Relaxed point defects in Ca2MgZnAs2Se (R3m)

Each is one defect in a periodic cell, named by the atoms that it adds and removes. Nearby atoms may have rearranged, and its site needn't be the most stable one. Unless it was free, the lattice is the bulk crystal's, which may come from another functional.

One Se vacancy (As18Ca18Mg9Se8Zn9), relaxed in r2SCAN:
62
Lattice="-2.1133 -6.1006 10.484 -2.1133 1.2201 -20.9681 14.793 6.1006 -10.484" pbc="T T T"
Zn 8.453 4.881 -25.279
As 6.344 3.658 -24.458
As 10.566 3.66 -24.453
Ca 4.229 2.439 -22.662
Ca 8.463 2.434 -22.654
Se 2.106 1.221 -20.962
Se 6.347 1.219 -20.96
Se 8.458 4.875 -20.96
Ca 6.34 3.66 -19.258
Ca 10.568 3.651 -19.265
As 4.226 2.442 -17.453
As 8.456 2.439 -17.468
Mg 2.111 1.221 -16.603
Mg 6.342 1.221 -16.609
Mg 10.566 1.22 -16.615
Mg 12.679 4.879 -16.605
Zn -2.112 -1.221 -14.796
Zn 2.113 -1.22 -14.788
Zn 4.227 2.44 -14.792
Zn 8.454 2.44 -14.799
As -0.004 -2.444 -13.969
As 2.114 1.225 -13.969
As 6.341 1.22 -13.978
As 10.567 1.22 -13.981
As 12.68 4.882 -13.969
Ca -2.122 -3.665 -12.172
Ca 0.001 -0.001 -12.178
Ca 4.229 -0.002 -12.177
Ca 8.454 0 -12.178
Ca 10.567 3.659 -12.178
Se -2.117 -1.226 -10.478
Se 2.114 -1.221 -10.476
Se 8.453 2.44 -10.476
Ca 0 -2.44 -8.774
Ca 2.113 1.22 -8.774
Ca 6.338 1.221 -8.774
Ca 10.568 1.219 -8.774
Ca 12.689 4.884 -8.781
As -2.115 -3.661 -6.979
As -0.001 0.001 -6.968
As 4.225 0 -6.969
As 8.453 -0.004 -6.977
As 10.57 3.663 -6.977
Mg 2.111 -1.219 -6.117
Mg 6.34 -1.223 -6.125
Mg 8.453 2.44 -6.124
Mg 12.681 2.441 -6.12
Zn -2.112 -3.661 -4.311
Zn -0.001 0 -4.298
Zn 4.227 0 -4.308
Zn 8.453 0 -4.311
As 2.112 -1.219 -3.48
As 6.341 -1.221 -3.494
Ca 0 -2.431 -1.688
Ca 4.227 -2.44 -1.693
Se -2.11 -3.655 0.006
Se 2.109 -3.655 0.006
Ca 2.103 -1.214 1.703
Ca 6.338 -1.219 1.71
As 0 -2.438 3.505
As 4.223 -2.438 3.511
Mg 2.112 -3.659 4.365
